Li2TeCl6 (P-31c)

Li2TeCl6 was derived from Li2TeCl6 (P-31m; itself a constructed crystal) by rearranging the Li and Te atoms into a pattern of space group P-31c.

Method
VASP relaxed the cell in r2SCAN+D3(BJ), with PBE PAW potentials (Li_sv, Cl, Te), a 520 eV cutoff, Gaussian smearing of 0.02 eV. That geometry also served for the hybrid HSE06+D3(BJ) (VASP). A copy was also relaxed with rev-vdW-DF2 (Quantum ESPRESSO).

Computing times, on virtual CPUs of a shared Intel Xeon server
Method | k-points | One run
r2SCAN+D3(BJ) (VASP) | 4×4×2 | not given
r2SCAN+D3(BJ) (GPAW) | 4×4×2 | 7.1 min on 6 CPUs
rev-vdW-DF2 (Quantum ESPRESSO) | 4×4×2 | not given
r2SCAN (VASP) | 4×4×2 | not given
HSE12 (VASP) | 3×3×2 | not given
HSE06+D3(BJ) (VASP) | 3×3×2 | not given
One run is the wall time to compute the 18-atom cell from scratch, at fixed geometry with those k-points, plus any analysis of its bands, orbitals and charges, which differs between methods. Semilocal runs correct the energies, forces and stresses of HSE12 (VASP) and HSE06+D3(BJ) (VASP) for a coarse k-mesh, and a single run's time leaves them out.

Spin-orbit coupling is left out of the properties listed below, though the crystal holds Te. The HSE06+D3(BJ) k-mesh is coarse, which can put its gap about 0.1 eV off.

Structure
The crystal is trigonal, P-31c (No. 163), with a = 6.361 Å, c = 11.687 Å. Its sites are Li 2a (0, 0, 1/4), 2d (2/3, 1/3, 1/4); Te 2c (1/3, 2/3, 1/4); Cl 12i (0.3329, 0.0003, 0.3710).

Properties
Property | Method and value
Band gap (eV) | r2SCAN+D3(BJ) gives 3.21, HSE06+D3(BJ) gives 3.75, rev-vdW-DF2 gives 2.88
Formation energy (eV/atom) | r2SCAN+D3(BJ) gives −1.374, rev-vdW-DF2 gives −1.307
Volume per atom (Å³) | r2SCAN+D3(BJ) gives 22.75, rev-vdW-DF2 gives 23.37
Harmonic-mean electron mass (m_e) | r2SCAN+D3(BJ) gives 1.668, HSE06+D3(BJ) gives 1.407

In r2SCAN+D3(BJ) the gap is nearly direct in this ordered cell; the valence edge is mainly Cl p; the conduction edge is mainly Te p and Cl p. LDA in the program GPAW disagrees on the volume per atom, giving 21.02 Å³.

Stability
At 0 K, the machine-learned potential PET-OMat-S+D3(BJ) finds no imaginary vibration in a supercell of 72 atoms.